Relaxed structures: Mg5YPt

In Mg5YPt, one Pt atom in 6 was replaced by Ni, Cu or Zn. All runs used one cell of 42 atoms, in which the atoms and the lattice relaxed.

Ni substituting for Pt in Mg5YPt (Cmcm), 1 in 6, relaxed in r2SCAN:
{"group": "Amm2", "cell": {"a": 14.264, "b": 12.84, "c": 10.055}, "sites": [["Mg", "4c", 0.1077, 0, 0.7301], ["Mg", "4c", 0.1726, 0, 0.0352], ["Mg", "4c", 0.2485, 0, 0.3331], ["Mg", "4c", 0.3248, 0, 0.6322], ["Mg", "4c", 0.3918, 0, 0.9362], ["Mg", "8f", 0.1066, 0.1654, 0.2303], ["Mg", "8f", 0.1745, 0.1672, 0.5342], ["Mg", "8f", 0.2494, 0.1667, 0.8331], ["Mg", "8f", 0.3247, 0.1662, 0.1324], ["Mg", "8f", 0.3918, 0.1666, 0.4363], ["Ni", "2a", 0, 0, 0.1445], ["Pt", "2b", 0.5, 0, 0.5226], ["Pt", "4d", 0, 0.1666, 0.6444], ["Pt", "4e", 0.5, 0.1667, 0.0224], ["Y", "2a", 0, 0, 0.4379], ["Y", "2b", 0.5, 0, 0.2277], ["Y", "4d", 0, 0.1646, 0.9401], ["Y", "4e", 0.5, 0.1669, 0.7274]]}

Ni substituting for Pt in Mg5YPt (Cmcm), 1 in 6, relaxed in PBEsol:
{"group": "Amm2", "cell": {"a": 14.224, "b": 12.761, "c": 9.992}, "sites": [["Mg", "4c", 0.1075, 0, 0.7307], ["Mg", "4c", 0.172, 0, 0.0342], ["Mg", "4c", 0.2486, 0, 0.3333], ["Mg", "4c", 0.325, 0, 0.6334], ["Mg", "4c", 0.3921, 0, 0.9354], ["Mg", "8f", 0.1062, 0.165, 0.231], ["Mg", "8f", 0.1743, 0.1674, 0.5331], ["Mg", "8f", 0.2494, 0.1667, 0.8331], ["Mg", "8f", 0.3249, 0.1662, 0.1335], ["Mg", "8f", 0.392, 0.1667, 0.4356], ["Ni", "2a", 0, 0, 0.1436], ["Pt", "2b", 0.5, 0, 0.5231], ["Pt", "4d", 0, 0.1668, 0.6439], ["Pt", "4e", 0.5, 0.1667, 0.0229], ["Y", "2a", 0, 0, 0.4385], ["Y", "2b", 0.5, 0, 0.2273], ["Y", "4d", 0, 0.1645, 0.9405], ["Y", "4e", 0.5, 0.1669, 0.7271]]}

Ni substituting for Pt in Mg5YPt (Cmcm), 1 in 6, relaxed in HSE06:
{"group": "Amm2", "cell": {"a": 14.32, "b": 12.867, "c": 10.059}, "sites": [["Mg", "4c", 0.1072, 0, 0.73], ["Mg", "4c", 0.172, 0, 0.0348], ["Mg", "4c", 0.2486, 0, 0.3331], ["Mg", "4c", 0.3251, 0, 0.6324], ["Mg", "4c", 0.3924, 0, 0.9364], ["Mg", "8f", 0.1064, 0.1652, 0.2302], ["Mg", "8f", 0.174, 0.1672, 0.534], ["Mg", "8f", 0.2496, 0.1666, 0.8332], ["Mg", "8f", 0.3253, 0.1662, 0.1326], ["Mg", "8f", 0.3922, 0.1666, 0.4365], ["Ni", "2a", 0, 0, 0.144], ["Pt", "2b", 0.5, 0, 0.5231], ["Pt", "4d", 0, 0.1673, 0.6441], ["Pt", "4e", 0.5, 0.1667, 0.0228], ["Y", "2a", 0, 0, 0.4387], ["Y", "2b", 0.5, 0, 0.2275], ["Y", "4d", 0, 0.165, 0.9395], ["Y", "4e", 0.5, 0.1669, 0.7273]]}

Cu substituting for Pt in Mg5YPt (Cmcm), 1 in 6, relaxed in r2SCAN:
{"group": "Amm2", "cell": {"a": 14.31, "b": 12.823, "c": 10.086}, "sites": [["Cu", "2a", 0, 0, 0.1409], ["Mg", "4c", 0.1076, 0, 0.7312], ["Mg", "4c", 0.1747, 0, 0.0322], ["Mg", "4c", 0.2488, 0, 0.3333], ["Mg", "4c", 0.3249, 0, 0.6328], ["Mg", "4c", 0.3926, 0, 0.9365], ["Mg", "8f", 0.1082, 0.1659, 0.2299], ["Mg", "8f", 0.1745, 0.1669, 0.5339], ["Mg", "8f", 0.2503, 0.167, 0.8332], ["Mg", "8f", 0.3252, 0.1659, 0.1329], ["Mg", "8f", 0.392, 0.1665, 0.4374], ["Pt", "2b", 0.5, 0, 0.5243], ["Pt", "4d", 0, 0.1671, 0.6435], ["Pt", "4e", 0.5, 0.1668, 0.0236], ["Y", "2a", 0, 0, 0.4424], ["Y", "2b", 0.5, 0, 0.2291], ["Y", "4d", 0, 0.1685, 0.9353], ["Y", "4e", 0.5, 0.1673, 0.7285]]}

Cu substituting for Pt in Mg5YPt (Cmcm), 1 in 6, relaxed in PBEsol:
{"group": "Amm2", "cell": {"a": 14.254, "b": 12.759, "c": 10.02}, "sites": [["Cu", "2a", 0, 0, 0.1405], ["Mg", "4c", 0.1073, 0, 0.732], ["Mg", "4c", 0.1741, 0, 0.0315], ["Mg", "4c", 0.2489, 0, 0.3334], ["Mg", "4c", 0.3251, 0, 0.6338], ["Mg", "4c", 0.3928, 0, 0.9357], ["Mg", "8f", 0.1077, 0.1657, 0.2307], ["Mg", "8f", 0.1744, 0.1669, 0.5329], ["Mg", "8f", 0.2502, 0.167, 0.8331], ["Mg", "8f", 0.3253, 0.1659, 0.1339], ["Mg", "8f", 0.3923, 0.1665, 0.4365], ["Pt", "2b", 0.5, 0, 0.5245], ["Pt", "4d", 0, 0.1671, 0.6434], ["Pt", "4e", 0.5, 0.1668, 0.0238], ["Y", "2a", 0, 0, 0.4431], ["Y", "2b", 0.5, 0, 0.2285], ["Y", "4d", 0, 0.1687, 0.9359], ["Y", "4e", 0.5, 0.1673, 0.7279]]}

Cu substituting for Pt in Mg5YPt (Cmcm), 1 in 6, relaxed in HSE06:
{"group": "Amm2", "cell": {"a": 14.371, "b": 12.855, "c": 10.096}, "sites": [["Cu", "2a", 0, 0, 0.1405], ["Mg", "4c", 0.107, 0, 0.7315], ["Mg", "4c", 0.1753, 0, 0.0315], ["Mg", "4c", 0.2487, 0, 0.3331], ["Mg", "4c", 0.3252, 0, 0.6328], ["Mg", "4c", 0.3933, 0, 0.9366], ["Mg", "8f", 0.1084, 0.1664, 0.2301], ["Mg", "8f", 0.1741, 0.1668, 0.5338], ["Mg", "8f", 0.2508, 0.167, 0.8332], ["Mg", "8f", 0.3259, 0.1659, 0.1331], ["Mg", "8f", 0.3925, 0.1663, 0.4375], ["Pt", "2b", 0.5, 0, 0.525], ["Pt", "4d", 0, 0.1677, 0.6433], ["Pt", "4e", 0.5, 0.1669, 0.0238], ["Y", "2a", 0, 0, 0.4444], ["Y", "2b", 0.5, 0, 0.229], ["Y", "4d", 0, 0.1692, 0.9344], ["Y", "4e", 0.5, 0.1675, 0.7282]]}

Zn substituting for Pt in Mg5YPt (Cmcm), 1 in 6, relaxed in r2SCAN:
{"group": "Amm2", "cell": {"a": 14.249, "b": 12.892, "c": 10.12}, "sites": [["Mg", "4c", 0.1078, 0, 0.7331], ["Mg", "4c", 0.1773, 0, 0.031], ["Mg", "4c", 0.2485, 0, 0.333], ["Mg", "4c", 0.325, 0, 0.632], ["Mg", "4c", 0.3931, 0, 0.9354], ["Mg", "8f", 0.1092, 0.1675, 0.2313], ["Mg", "8f", 0.1746, 0.1666, 0.5345], ["Mg", "8f", 0.251, 0.1672, 0.8327], ["Mg", "8f", 0.3253, 0.1659, 0.1323], ["Mg", "8f", 0.3921, 0.1665, 0.4367], ["Pt", "2b", 0.5, 0, 0.5225], ["Pt", "4d", 0, 0.1662, 0.6453], ["Pt", "4e", 0.5, 0.1668, 0.0223], ["Y", "2a", 0, 0, 0.4473], ["Y", "2b", 0.5, 0, 0.2283], ["Y", "4d", 0, 0.1705, 0.9354], ["Y", "4e", 0.5, 0.1676, 0.7273], ["Zn", "2a", 0, 0, 0.142]]}

Zn substituting for Pt in Mg5YPt (Cmcm), 1 in 6, relaxed in PBEsol:
{"group": "Amm2", "cell": {"a": 14.193, "b": 12.848, "c": 10.041}, "sites": [["Mg", "4c", 0.1073, 0, 0.7339], ["Mg", "4c", 0.177, 0, 0.0303], ["Mg", "4c", 0.2485, 0, 0.3328], ["Mg", "4c", 0.3252, 0, 0.6332], ["Mg", "4c", 0.3933, 0, 0.9348], ["Mg", "8f", 0.1088, 0.1675, 0.2318], ["Mg", "8f", 0.1744, 0.1664, 0.5334], ["Mg", "8f", 0.251, 0.1672, 0.8328], ["Mg", "8f", 0.3255, 0.166, 0.1334], ["Mg", "8f", 0.3923, 0.1664, 0.436], ["Pt", "2b", 0.5, 0, 0.5231], ["Pt", "4d", 0, 0.1663, 0.645], ["Pt", "4e", 0.5, 0.1669, 0.0226], ["Y", "2a", 0, 0, 0.4476], ["Y", "2b", 0.5, 0, 0.2278], ["Y", "4d", 0, 0.171, 0.9357], ["Y", "4e", 0.5, 0.1676, 0.727], ["Zn", "2a", 0, 0, 0.141]]}

Zn substituting for Pt in Mg5YPt (Cmcm), 1 in 6, relaxed in HSE06:
{"group": "Amm2", "cell": {"a": 14.286, "b": 12.956, "c": 10.122}, "sites": [["Mg", "4c", 0.1072, 0, 0.7334], ["Mg", "4c", 0.1779, 0, 0.0307], ["Mg", "4c", 0.2481, 0, 0.3326], ["Mg", "4c", 0.3254, 0, 0.6317], ["Mg", "4c", 0.3936, 0, 0.9353], ["Mg", "8f", 0.1092, 0.1683, 0.2315], ["Mg", "8f", 0.1741, 0.1664, 0.5345], ["Mg", "8f", 0.2513, 0.1672, 0.8327], ["Mg", "8f", 0.3259, 0.166, 0.1324], ["Mg", "8f", 0.3925, 0.1664, 0.4366], ["Pt", "2b", 0.5, 0, 0.5225], ["Pt", "4d", 0, 0.1664, 0.6456], ["Pt", "4e", 0.5, 0.1668, 0.0219], ["Y", "2a", 0, 0, 0.4489], ["Y", "2b", 0.5, 0, 0.228], ["Y", "4d", 0, 0.1709, 0.9356], ["Y", "4e", 0.5, 0.1677, 0.7268], ["Zn", "2a", 0, 0, 0.1425]]}
